Relaxed structures from a DFT study of interstitial S inside the layer in free-standing monolayer 2H-MoS2

They can include metastable forms and reference structures, such as a clean host or a free molecule. Learned potentials proposed many of the starting structures, and made any amorphous part.

A slab (Mo36S73, charge +2), relaxed in HSE06:
109
Lattice="18.902 0 0 -9.451 16.3696 0 0 0 19" pbc="T T F"
S 6.316 1.825 7.946
S 9.436 1.825 7.946
S 7.876 4.554 7.946
S -1.575 4.726 7.877
S -3.164 7.33 7.946
S 0.015 7.329 7.946
S 3.162 7.288 7.946
S 6.306 7.274 7.946
S 9.447 7.274 7.946
S 12.591 7.288 7.946
S -4.721 10.008 7.943
S -1.575 10.019 7.943
S 1.571 10.008 7.943
S 4.722 9.99 7.946
S 7.876 9.992 7.95
S 11.03 9.99 7.946
S -6.262 12.695 7.945
S -3.137 12.726 7.942
S -0.012 12.726 7.942
S 3.112 12.695 7.945
S -7.722 15.373 7.877
S -4.672 15.448 7.945
S 1.523 15.448 7.946
S 4.572 15.373 7.877
S -1.575 15.456 7.943
S 3.19 1.819 7.953
S 12.561 1.819 7.954
S 0.085 1.869 7.953
S 15.667 1.869 7.953
S 1.594 4.584 7.953
S 4.737 4.555 7.95
S 11.015 4.556 7.951
S 14.158 4.584 7.953
S 6.28 12.7 7.953
S 9.472 12.7 7.953
S 7.877 15.365 7.953
Mo 6.325 0.003 9.498
Mo 9.428 0.003 9.498
S 17.327 0.911 9.503
Mo 4.75 2.732 9.499
Mo 7.876 2.737 9.498
Mo 11.002 2.732 9.499
Mo 1.642 2.768 9.5
Mo 14.11 2.768 9.5
Mo -1.575 3.069 9.501
Mo -3.153 5.527 9.5
Mo 0.003 5.527 9.5
Mo 3.164 5.478 9.499
Mo 6.307 5.462 9.498
Mo 9.445 5.462 9.498
Mo 12.588 5.478 9.499
Mo -4.738 8.206 9.499
Mo -1.575 8.218 9.499
Mo 1.588 8.206 9.498
Mo 4.732 8.183 9.498
Mo 7.876 8.179 9.498
Mo 11.02 8.183 9.498
Mo -6.289 10.894 9.498
Mo -3.146 10.917 9.498
Mo -0.003 10.917 9.498
Mo 3.14 10.894 9.498
Mo 6.291 10.893 9.498
Mo 9.462 10.893 9.499
Mo -7.818 13.606 9.499
Mo -4.698 13.627 9.498
Mo -1.575 13.639 9.498
Mo 1.548 13.627 9.498
Mo 4.668 13.606 9.499
Mo 7.876 13.567 9.5
Mo -9.156 16.202 9.501
Mo 6.007 16.202 9.501
Mo -6.239 16.339 9.499
Mo 3.09 16.339 9.499
S 3.192 1.819 11.046
S 12.561 1.819 11.046
S 0.086 1.87 11.05
S 15.666 1.869 11.049
S 1.595 4.585 11.046
S 4.738 4.556 11.047
S 11.014 4.556 11.047
S 14.158 4.585 11.046
S 7.876 9.991 11.047
S 6.279 12.699 11.045
S 9.473 12.699 11.045
S 7.876 15.363 11.049
S 6.316 1.824 11.051
S 9.436 1.824 11.051
S 7.876 4.554 11.05
S -1.575 4.728 11.123
S -3.164 7.331 11.052
S 0.015 7.331 11.052
S 3.162 7.288 11.051
S 6.306 7.274 11.05
S 9.446 7.274 11.05
S 12.59 7.288 11.051
S -4.72 10.008 11.054
S -1.575 10.02 11.054
S 1.571 10.008 11.054
S 4.722 9.99 11.051
S 11.031 9.99 11.051
S -6.261 12.694 11.052
S -3.137 12.726 11.053
S -0.012 12.726 11.054
S 3.112 12.694 11.052
S -7.72 15.372 11.123
S -4.671 15.447 11.052
S 1.522 15.447 11.052
S 4.571 15.372 11.123
S -1.575 15.456 11.054

A slab (Mo36S73, charge +1, net moment 1 μB), relaxed in HSE06:
109
Lattice="18.902 0 0 -9.451 16.3696 0 0 0 19" pbc="T T F"
S 0.267 1.972 7.81
S 15.487 1.972 7.81
S 7.878 15.153 7.81
S -1.574 4.804 7.866
S -7.651 15.331 7.866
S 4.504 15.331 7.866
S 3.257 1.824 8.006
S 12.498 1.824 8.006
S 1.634 4.635 8.006
S 14.121 4.635 8.006
S -3.169 7.361 8.039
S 0.022 7.361 8.039
S 6.254 12.638 8.006
S 9.501 12.638 8.006
S -6.235 12.671 8.039
S 3.088 12.671 8.039
S -4.639 15.435 8.039
S 1.492 15.435 8.039
S 6.336 1.82 8.069
S 9.419 1.82 8.068
S 4.758 4.565 8.071
S 7.877 4.554 8.088
S 10.997 4.565 8.07
S 3.17 7.303 8.068
S 6.309 7.271 8.088
S 9.446 7.271 8.088
S 12.585 7.303 8.068
S -4.714 10.009 8.07
S -1.574 10.029 8.067
S 1.567 10.009 8.07
S 4.712 9.973 8.068
S 7.878 9.967 8.07
S 11.043 9.973 8.068
S -3.127 12.719 8.067
S -0.02 12.719 8.067
S -1.574 15.449 8.07
S 17.328 0.909 8.827
Mo -1.574 3.041 9.365
Mo -9.178 16.213 9.365
Mo 6.031 16.213 9.365
Mo 1.67 2.781 9.505
Mo 14.085 2.781 9.505
Mo -3.149 5.52 9.539
Mo 0.002 5.52 9.539
Mo 7.877 13.534 9.505
Mo -7.819 13.608 9.539
Mo 4.672 13.609 9.539
Mo -6.244 16.338 9.539
Mo 3.096 16.338 9.539
Mo 4.76 2.728 9.603
Mo 7.877 2.733 9.633
Mo 10.995 2.728 9.603
Mo 3.168 5.484 9.603
Mo 6.309 5.46 9.637
Mo 9.446 5.46 9.637
Mo 12.587 5.484 9.603
Mo -4.734 8.204 9.618
Mo -1.574 8.214 9.604
Mo 1.587 8.205 9.618
Mo 4.731 8.182 9.633
Mo 7.877 8.176 9.637
Mo 11.024 8.182 9.633
Mo -6.287 10.894 9.618
Mo -3.144 10.915 9.627
Mo -0.003 10.915 9.627
Mo 3.14 10.894 9.618
Mo 6.286 10.884 9.603
Mo 9.469 10.884 9.603
Mo -4.698 13.626 9.604
Mo -1.574 13.636 9.627
Mo 1.551 13.626 9.604
Mo -3.126 16.368 9.618
Mo -0.021 16.368 9.618
S 0.011 1.824 10.891
S 15.744 1.824 10.891
S 7.877 15.449 10.89
S 3.152 1.808 11.097
S 12.603 1.808 11.097
S -1.573 4.604 11.096
S 1.568 4.552 11.097
S 14.187 4.551 11.097
S -3.15 7.284 11.141
S 0.003 7.285 11.141
S -6.292 12.725 11.141
S 3.145 12.725 11.141
S 6.294 12.737 11.097
S 9.461 12.737 11.097
S -7.824 15.431 11.096
S 4.677 15.431 11.096
S -4.715 15.456 11.141
S 1.568 15.456 11.141
S 6.304 1.817 11.175
S 9.451 1.817 11.175
S 4.722 4.544 11.164
S 7.877 4.548 11.19
S 11.033 4.544 11.164
S 3.152 7.278 11.175
S 6.303 7.274 11.19
S 9.452 7.274 11.19
S 12.603 7.278 11.175
S -4.72 10.005 11.179
S -1.573 10.005 11.177
S 1.573 10.005 11.179
S 4.725 10.002 11.175
S 7.877 10.009 11.164
S 11.03 10.002 11.175
S -3.147 12.731 11.177
S 0 12.731 11.176
S -1.573 15.456 11.179

A slab (Mo36S73), relaxed in HSE06:
109
Lattice="18.902 0 0 -9.451 16.3696 0 0 0 19" pbc="T T F"
S 0.387 2.044 7.748
S 15.358 2.042 7.748
S 7.874 15.008 7.748
S -1.577 4.83 7.791
S -7.632 15.317 7.791
S 4.477 15.316 7.791
S 3.3 1.844 8.002
S 12.447 1.844 8.001
S 1.672 4.664 8.002
S 14.075 4.664 8.001
S -3.18 7.371 8.037
S 0.026 7.371 8.037
S 6.246 12.585 8.002
S 9.501 12.585 8.002
S -6.233 12.657 8.037
S 3.078 12.657 8.037
S -4.63 15.434 8.036
S 1.475 15.434 8.037
S 6.344 1.828 8.106
S 9.403 1.828 8.106
S 4.771 4.573 8.121
S 10.976 4.573 8.121
S 3.18 7.308 8.106
S 12.567 7.308 8.106
S 7.873 9.947 8.121
S -4.722 10.005 8.089
S -1.577 10.031 8.076
S 1.567 10.005 8.09
S 4.71 9.957 8.106
S 11.037 9.957 8.106
S -3.127 12.715 8.076
S -0.027 12.715 8.076
S -1.577 15.451 8.089
S 7.873 4.558 8.153
S 6.309 7.267 8.153
S 9.437 7.267 8.153
S 17.324 0.908 8.264
Mo -1.578 2.995 9.191
Mo -9.221 16.234 9.191
Mo 6.065 16.234 9.191
Mo 1.703 2.802 9.484
Mo 14.043 2.802 9.484
Mo -3.15 5.507 9.504
Mo -0.005 5.507 9.504
Mo 7.873 13.489 9.484
Mo -7.832 13.616 9.504
Mo 4.677 13.616 9.504
Mo -6.259 16.339 9.504
Mo 3.104 16.339 9.504
Mo 4.765 2.724 9.638
Mo 10.982 2.724 9.638
Mo 3.167 5.492 9.639
Mo 12.58 5.492 9.638
Mo -4.735 8.202 9.638
Mo -1.577 8.209 9.603
Mo 1.58 8.202 9.638
Mo -6.29 10.896 9.638
Mo -3.148 10.914 9.64
Mo -0.007 10.914 9.64
Mo 3.135 10.896 9.638
Mo 6.276 10.876 9.639
Mo 9.471 10.876 9.639
Mo -4.705 13.626 9.603
Mo -1.577 13.634 9.64
Mo 1.55 13.626 9.603
Mo -3.133 16.365 9.638
Mo -0.022 16.365 9.638
Mo 7.873 2.728 9.685
Mo 6.306 5.459 9.701
Mo 9.441 5.459 9.701
Mo 4.724 8.182 9.685
Mo 7.873 8.174 9.701
Mo 11.023 8.183 9.685
S -0.041 1.795 10.737
S 15.787 1.795 10.737
S 7.874 15.503 10.737
S -1.577 4.511 10.998
S -7.908 15.476 10.998
S 4.754 15.476 10.998
S 3.128 1.787 11.095
S 12.619 1.787 11.095
S 1.537 4.543 11.095
S 14.21 4.543 11.095
S -3.139 7.251 11.132
S -0.016 7.251 11.133
S -6.316 12.753 11.132
S 3.161 12.753 11.132
S 6.282 12.763 11.095
S 9.465 12.763 11.095
S -4.754 15.458 11.132
S 1.599 15.458 11.132
S 6.295 1.798 11.214
S 9.452 1.798 11.214
S 4.705 4.535 11.21
S 11.042 4.535 11.21
S 3.13 7.28 11.214
S 12.617 7.28 11.214
S -4.718 10.008 11.196
S -1.578 9.995 11.183
S 1.563 10.008 11.196
S 4.709 10.014 11.214
S 7.873 10.023 11.21
S 11.038 10.015 11.214
S -3.159 12.733 11.183
S 0.004 12.734 11.183
S -1.577 15.447 11.196
S 7.873 4.538 11.252
S 6.292 7.277 11.252
S 9.455 7.277 11.252

A slab (Mo36S73, charge -1, net moment 3 μB), relaxed in r2SCAN+rVV10:
109
Lattice="19.0338 0 0 -9.5169 16.4837 0 0 0 19" pbc="T T F"
S 15.675 2.322 7.547
S 8.265 15.165 7.55
S 0.185 1.934 7.675
S -1.576 4.808 7.763
S -7.725 15.461 7.766
S 3.264 1.835 7.861
S 4.796 4.598 7.946
S 1.637 4.653 7.86
S 14.211 4.665 7.932
S -3.193 7.405 7.927
S 0.018 7.412 7.915
S 9.56 12.723 7.932
S -6.285 12.762 7.929
S -4.674 15.538 7.917
S 6.389 1.831 7.96
S 9.519 1.821 8.015
S 12.634 1.766 8.032
S 7.944 4.581 7.996
S 11.088 4.572 8.007
S 6.354 7.334 7.995
S 9.513 7.323 8.007
S 12.671 7.348 7.981
S 3.195 7.362 7.959
S 11.114 10.046 7.981
S -4.751 10.077 7.97
S -1.581 10.104 7.966
S 1.586 10.097 7.986
S 4.752 10.079 8.014
S 7.918 10.062 8.006
S -3.143 12.808 7.967
S 0.003 12.821 8.01
S 6.262 12.804 8.033
S -1.565 15.554 7.987
S 3.147 12.814 8.058
S 1.569 15.547 8.058
S 4.733 15.552 8.188
S 17.073 0.695 8.485
Mo -1.614 2.956 9.203
Mo -9.346 16.352 9.207
Mo 1.637 2.775 9.348
Mo 0.011 5.545 9.409
Mo -3.165 5.559 9.439
Mo -7.87 13.709 9.441
Mo -6.293 16.465 9.412
Mo 4.777 2.747 9.48
Mo 14.243 2.81 9.454
Mo 3.182 5.508 9.479
Mo 6.349 5.496 9.537
Mo 12.675 5.532 9.538
Mo 4.761 8.239 9.55
Mo -4.761 8.26 9.527
Mo -1.587 8.266 9.497
Mo 1.589 8.253 9.514
Mo -6.329 10.976 9.527
Mo -3.169 10.989 9.532
Mo 9.543 10.957 9.538
Mo -4.737 13.722 9.499
Mo 7.97 13.676 9.456
Mo -3.159 16.478 9.516
Mo 7.931 2.749 9.551
Mo 11.09 2.745 9.573
Mo 9.513 5.496 9.562
Mo 7.931 8.237 9.562
Mo 11.105 8.242 9.554
Mo -0.011 10.983 9.552
Mo 3.148 10.962 9.578
Mo 6.338 10.977 9.572
Mo -1.595 13.727 9.552
Mo 1.545 13.711 9.609
Mo -0.034 16.474 9.578
Mo 4.684 13.685 9.67
Mo 3.092 16.442 9.67
Mo 6.028 16.299 9.984
S -0.049 1.803 10.739
S 15.908 1.976 10.947
S -1.563 4.59 10.937
S 8.08 15.534 10.949
S -7.906 15.579 10.941
S 3.135 1.826 10.966
S 1.564 4.547 10.965
S 14.303 4.613 11.029
S -0.004 7.308 11.032
S 9.561 12.826 11.03
S -4.773 15.571 11.034
S 6.319 1.829 11.074
S 9.497 1.837 11.126
S 12.712 1.877 11.112
S 4.737 4.565 11.054
S 7.919 4.578 11.108
S 11.108 4.591 11.114
S -3.159 7.327 11.052
S 3.158 7.303 11.072
S 6.339 7.314 11.108
S 9.519 7.327 11.118
S 12.701 7.341 11.104
S 1.558 10.037 11.11
S -4.751 10.076 11.092
S -1.598 10.057 11.09
S 4.754 10.051 11.125
S 7.945 10.07 11.113
S 11.122 10.075 11.104
S -6.335 12.829 11.053
S -3.191 12.816 11.091
S -0.049 12.791 11.135
S 6.396 12.815 11.113
S -1.63 15.559 11.111
S 3.097 12.736 11.177
S 1.476 15.543 11.177
S 4.453 15.39 11.453

A slab (Mo36S73, charge -1, net moment 1 μB), relaxed in r2SCAN+rVV10:
109
Lattice="19.0338 0 0 -9.5169 16.4837 0 0 0 19" pbc="T T F"
S 15.672 2.333 7.538
S 8.275 15.16 7.538
S 0.184 1.934 7.683
S -1.578 4.804 7.772
S -7.727 15.462 7.774
S 3.262 1.835 7.868
S 1.636 4.651 7.867
S 14.211 4.66 7.94
S -3.193 7.404 7.933
S 0.017 7.41 7.921
S 9.555 12.727 7.94
S -6.287 12.763 7.935
S -4.675 15.539 7.924
S 6.387 1.831 7.966
S 9.518 1.821 8.021
S 12.632 1.768 8.041
S 4.794 4.598 7.952
S 7.943 4.581 8.002
S 11.086 4.572 8.013
S 6.353 7.334 8.001
S 9.512 7.323 8.012
S 12.671 7.348 7.986
S 3.194 7.361 7.964
S 11.113 10.047 7.986
S -4.751 10.077 7.975
S -1.581 10.104 7.972
S 1.586 10.098 7.992
S 4.751 10.078 8.019
S 7.917 10.062 8.011
S -3.142 12.809 7.973
S 0.005 12.823 8.018
S 6.262 12.803 8.039
S -1.564 15.555 7.994
S 3.15 12.817 8.067
S 1.572 15.549 8.067
S 4.74 15.558 8.201
S 17.065 0.689 8.487
Mo -1.618 2.95 9.208
Mo -9.352 16.353 9.212
Mo 1.636 2.774 9.356
Mo 0.01 5.544 9.416
Mo -3.166 5.558 9.446
Mo -7.871 13.709 9.448
Mo -6.294 16.466 9.419
Mo 4.776 2.747 9.487
Mo 14.24 2.808 9.465
Mo 3.181 5.508 9.485
Mo 6.348 5.496 9.543
Mo 12.674 5.533 9.545
Mo -4.761 8.26 9.532
Mo -1.588 8.265 9.503
Mo 1.588 8.253 9.52
Mo -6.33 10.977 9.532
Mo -3.169 10.99 9.537
Mo 9.542 10.958 9.544
Mo -4.737 13.722 9.505
Mo 7.964 13.677 9.466
Mo -3.16 16.479 9.522
Mo 7.929 2.749 9.557
Mo 11.087 2.747 9.58
Mo 9.512 5.496 9.568
Mo 4.76 8.238 9.555
Mo 7.93 8.236 9.567
Mo 11.104 8.243 9.559
Mo -0.01 10.984 9.557
Mo 3.148 10.963 9.584
Mo 6.337 10.975 9.579
Mo -1.594 13.728 9.559
Mo 1.548 13.713 9.617
Mo -0.034 16.475 9.586
Mo 4.69 13.685 9.679
Mo 3.094 16.448 9.68
Mo 6.033 16.306 9.998
S -0.05 1.803 10.747
S -1.565 4.587 10.941
S -7.909 15.58 10.946
S 3.135 1.826 10.974
S 15.906 1.98 10.957
S 1.562 4.548 10.972
S 14.301 4.614 11.037
S -0.005 7.308 11.038
S 9.559 12.826 11.037
S 8.08 15.533 10.958
S -4.774 15.571 11.04
S 6.318 1.829 11.08
S 9.495 1.838 11.133
S 12.708 1.882 11.123
S 4.736 4.565 11.06
S 7.917 4.579 11.114
S 11.106 4.593 11.12
S -3.159 7.328 11.058
S 3.157 7.303 11.078
S 6.338 7.314 11.113
S 9.519 7.327 11.123
S 12.7 7.342 11.109
S 1.558 10.037 11.116
S 4.753 10.05 11.131
S -4.752 10.076 11.097
S -1.598 10.058 11.095
S 7.945 10.069 11.119
S 11.121 10.075 11.109
S -6.335 12.829 11.06
S -3.19 12.816 11.096
S -0.047 12.792 11.141
S 6.398 12.81 11.122
S -1.63 15.56 11.118
S 3.1 12.737 11.184
S 1.478 15.545 11.185
S 4.456 15.392 11.462

A slab (Mo36S73, charge -1, net moment 3 μB), relaxed in HSE06:
109
Lattice="18.902 0 0 -9.451 16.3696 0 0 0 19" pbc="T T F"
S 15.573 2.305 7.562
S 8.21 15.069 7.566
S 0.182 1.92 7.691
S -1.567 4.785 7.766
S -7.662 15.348 7.77
S 3.243 1.824 7.868
S 1.627 4.622 7.866
S 14.112 4.635 7.94
S -3.171 7.358 7.934
S 0.018 7.364 7.921
S 9.495 12.635 7.941
S -6.239 12.673 7.937
S -4.638 15.431 7.924
S 6.346 1.82 7.966
S 9.453 1.81 8.02
S 12.546 1.755 8.039
S 11.011 4.542 8.014
S 4.763 4.568 7.953
S 7.89 4.551 8.002
S 3.174 7.313 7.964
S 6.312 7.285 8.002
S 9.448 7.274 8.014
S 12.584 7.299 7.99
S -4.717 10.009 7.978
S -1.57 10.036 7.972
S 1.575 10.028 7.991
S 4.72 10.009 8.019
S 7.865 9.993 8.013
S 11.038 9.978 7.99
S -3.12 12.72 7.973
S 0.003 12.734 8.015
S 6.219 12.716 8.039
S -1.553 15.448 7.993
S 3.124 12.724 8.062
S 1.555 15.441 8.062
S 4.691 15.441 8.187
S 16.973 0.7 8.506
Mo -1.598 2.946 9.202
Mo -9.269 16.239 9.207
Mo 1.629 2.758 9.348
Mo -3.143 5.526 9.438
Mo 0.011 5.511 9.406
Mo -7.812 13.613 9.441
Mo -6.246 16.351 9.41
Mo 4.745 2.729 9.478
Mo 7.876 2.732 9.549
Mo 14.144 2.794 9.452
Mo 3.161 5.472 9.476
Mo 6.306 5.459 9.536
Mo 12.588 5.495 9.538
Mo -4.727 8.205 9.527
Mo -1.575 8.211 9.496
Mo 1.579 8.198 9.511
Mo 4.729 8.183 9.547
Mo -6.284 10.901 9.528
Mo -3.146 10.915 9.531
Mo -0.011 10.909 9.549
Mo 9.477 10.883 9.537
Mo -4.702 13.627 9.498
Mo -1.583 13.633 9.55
Mo 7.915 13.583 9.455
Mo -3.136 16.366 9.514
Mo 11.013 2.728 9.571
Mo 9.448 5.459 9.561
Mo 7.877 8.181 9.561
Mo 11.029 8.187 9.555
Mo 3.126 10.886 9.574
Mo 6.294 10.902 9.57
Mo 1.534 13.617 9.605
Mo -0.035 16.361 9.576
Mo 4.65 13.587 9.665
Mo 3.066 16.33 9.665
Mo 5.981 16.186 9.973
S -0.049 1.791 10.727
S 15.808 1.971 10.932
S -1.551 4.565 10.928
S 8.035 15.433 10.936
S -7.845 15.471 10.934
S 3.115 1.815 10.956
S 1.553 4.518 10.954
S 4.704 4.535 11.043
S 14.206 4.582 11.02
S -3.136 7.28 11.043
S -0.002 7.26 11.021
S -6.289 12.741 11.045
S 9.495 12.74 11.021
S -4.738 15.465 11.025
S 6.277 1.818 11.064
S 9.431 1.826 11.115
S 12.626 1.867 11.1
S 7.864 4.548 11.099
S 11.032 4.561 11.105
S 3.137 7.254 11.062
S 6.295 7.265 11.098
S 9.453 7.277 11.109
S 12.614 7.291 11.096
S -4.717 10.008 11.084
S -1.586 9.989 11.08
S 1.548 9.969 11.099
S 4.721 9.982 11.114
S 7.89 10.002 11.104
S 11.045 10.007 11.096
S -3.167 12.728 11.082
S -0.047 12.703 11.124
S 6.354 12.728 11.1
S -1.618 15.453 11.101
S 3.074 12.647 11.165
S 1.464 15.435 11.166
S 4.413 15.279 11.438

A slab (Mo36S73, charge -1, net moment 1 μB), relaxed in HSE06:
109
Lattice="18.902 0 0 -9.451 16.3696 0 0 0 19" pbc="T T F"
S 15.568 2.312 7.552
S 8.218 15.065 7.553
S 0.184 1.92 7.698
S -1.568 4.78 7.773
S -7.664 15.349 7.779
S 3.243 1.824 7.875
S 1.627 4.621 7.872
S 14.111 4.63 7.948
S -3.171 7.357 7.939
S 0.018 7.363 7.926
S 9.49 12.64 7.949
S -6.24 12.674 7.942
S -4.638 15.432 7.931
S 6.346 1.82 7.973
S 9.453 1.81 8.028
S 12.545 1.757 8.047
S 11.01 4.542 8.02
S 4.763 4.567 7.959
S 7.889 4.551 8.009
S 3.174 7.312 7.97
S 6.311 7.284 8.008
S 9.448 7.274 8.02
S 12.584 7.298 7.995
S -4.717 10.009 7.983
S -1.569 10.036 7.978
S 1.577 10.029 7.998
S 4.72 10.009 8.026
S 7.864 9.993 8.019
S 11.037 9.979 7.995
S -3.119 12.721 7.979
S 0.006 12.736 8.023
S 6.22 12.716 8.047
S -1.552 15.448 8
S 3.128 12.728 8.07
S 1.56 15.443 8.071
S 4.701 15.447 8.202
S 16.964 0.692 8.5
Mo -1.601 2.938 9.204
Mo -9.275 16.24 9.211
Mo 1.629 2.758 9.355
Mo -3.144 5.524 9.443
Mo 0.011 5.509 9.411
Mo -7.812 13.614 9.447
Mo -6.246 16.352 9.417
Mo 4.745 2.729 9.485
Mo 14.142 2.791 9.463
Mo 3.16 5.472 9.483
Mo 6.305 5.459 9.542
Mo 12.587 5.495 9.544
Mo -4.727 8.205 9.531
Mo -1.575 8.211 9.501
Mo 1.579 8.198 9.517
Mo -6.284 10.902 9.532
Mo -3.146 10.915 9.536
Mo 9.476 10.884 9.543
Mo -4.702 13.628 9.504
Mo 7.911 13.583 9.466
Mo -3.135 16.366 9.521
Mo 7.876 2.732 9.556
Mo 11.012 2.729 9.579
Mo 9.447 5.46 9.567
Mo 4.729 8.182 9.553
Mo 7.877 8.181 9.566
Mo 11.029 8.188 9.559
Mo -0.009 10.91 9.555
Mo 3.127 10.887 9.581
Mo 6.294 10.9 9.577
Mo -1.582 13.634 9.557
Mo 1.537 13.619 9.613
Mo -0.033 16.362 9.584
Mo 4.658 13.587 9.674
Mo 3.069 16.336 9.675
Mo 5.99 16.193 9.99
S -0.05 1.791 10.733
S 15.807 1.975 10.942
S -1.552 4.56 10.929
S 8.037 15.433 10.945
S -7.848 15.472 10.938
S 3.115 1.814 10.964
S 1.552 4.518 10.961
S 4.703 4.535 11.05
S 14.205 4.583 11.026
S -3.135 7.279 11.048
S -0.003 7.258 11.026
S 9.494 12.74 11.028
S -4.738 15.465 11.031
S 6.276 1.818 11.071
S 9.43 1.826 11.123
S 12.623 1.872 11.11
S 7.864 4.549 11.105
S 11.031 4.562 11.112
S 3.137 7.254 11.068
S 6.295 7.265 11.104
S 9.454 7.278 11.114
S 12.614 7.292 11.101
S -4.717 10.008 11.088
S -1.585 9.989 11.085
S 1.548 9.969 11.105
S 4.721 9.981 11.121
S 7.891 10.001 11.11
S 11.045 10.008 11.101
S -6.289 12.741 11.051
S -3.166 12.728 11.087
S -0.045 12.704 11.13
S 6.357 12.723 11.11
S -1.617 15.453 11.108
S 3.078 12.648 11.173
S 1.467 15.438 11.174
S 4.418 15.281 11.448

A slab (Mo36S73, charge -2), relaxed in r2SCAN+rVV10:
109
Lattice="19.0338 0 0 -9.5169 16.4837 0 0 0 19" pbc="T T F"
S 0.005 1.833 6.835
S 6.34 1.828 6.947
S 9.518 1.827 6.946
S 12.696 1.828 6.946
S 4.758 4.578 6.947
S 7.931 4.576 6.946
S 11.105 4.576 6.947
S 14.277 4.579 6.946
S -3.165 7.325 6.946
S 3.167 7.323 6.947
S 6.342 7.327 6.946
S 9.518 7.326 6.947
S 12.694 7.328 6.947
S -4.753 10.076 6.946
S -1.582 10.073 6.949
S 1.585 10.072 6.949
S 4.756 10.076 6.946
S 7.93 10.076 6.946
S 11.107 10.076 6.946
S -6.342 12.827 6.946
S -3.17 12.823 6.948
S 0.001 12.821 6.948
S 3.173 12.823 6.949
S 6.345 12.828 6.946
S 9.518 12.821 6.946
S -1.587 15.567 6.949
S 1.589 15.567 6.949
S 3.151 1.839 6.958
S 15.886 1.841 6.959
S -1.581 4.554 6.96
S 1.582 4.556 6.958
S 0.001 7.312 6.951
S -7.949 15.584 6.96
S -4.77 15.575 6.95
S 4.772 15.576 6.951
S 7.951 15.584 6.958
Mo 3.165 0.006 8.507
Mo 15.873 0.006 8.506
Mo 0 0.108 8.511
Mo -1.49 2.691 8.511
Mo 1.5 2.697 8.51
Mo 7.931 2.742 8.502
Mo 11.106 2.741 8.502
Mo 4.767 2.757 8.504
Mo 14.267 2.76 8.504
Mo 0.002 5.484 8.507
Mo 3.185 5.496 8.505
Mo 6.345 5.494 8.501
Mo 9.517 5.492 8.501
Mo 12.691 5.495 8.5
Mo 15.847 5.499 8.504
Mo -4.751 8.244 8.502
Mo -1.581 8.24 8.505
Mo 1.583 8.24 8.505
Mo 4.754 8.244 8.502
Mo 7.93 8.243 8.501
Mo 11.106 8.244 8.501
Mo -6.338 10.994 8.502
Mo -3.168 10.991 8.503
Mo 0.001 10.99 8.504
Mo 3.172 10.99 8.503
Mo 6.342 10.994 8.502
Mo 9.519 10.99 8.5
Mo -4.756 13.741 8.504
Mo -1.584 13.736 8.504
Mo 1.587 13.736 8.504
Mo 4.76 13.741 8.504
Mo 7.938 13.724 8.504
Mo 11.1 13.722 8.504
Mo -3.175 16.481 8.504
Mo 0.001 16.482 8.503
Mo 3.177 16.482 8.504
S 3.162 1.838 10.064
S 6.342 1.829 10.061
S 9.518 1.829 10.057
S 12.694 1.829 10.061
S 15.874 1.84 10.063
S -1.586 4.564 10.062
S 1.587 4.565 10.064
S 4.761 4.58 10.059
S 7.931 4.577 10.057
S 11.105 4.578 10.056
S 14.274 4.581 10.059
S -3.167 7.326 10.062
S 0.001 7.314 10.062
S 3.17 7.324 10.061
S 6.344 7.326 10.057
S 9.518 7.326 10.054
S 12.692 7.327 10.056
S -4.755 10.075 10.058
S -1.583 10.073 10.059
S 1.586 10.073 10.059
S 4.758 10.075 10.057
S 7.931 10.075 10.056
S 11.106 10.075 10.056
S -6.342 12.825 10.061
S -3.171 12.823 10.059
S 0.001 12.821 10.059
S 3.173 12.823 10.059
S 6.346 12.825 10.061
S 9.518 12.818 10.058
S -7.943 15.575 10.062
S -4.768 15.574 10.061
S -1.586 15.567 10.059
S 1.589 15.567 10.059
S 4.771 15.575 10.061
S 7.945 15.574 10.064
S 0.003 1.832 10.185
S 0.005 1.832 12.165
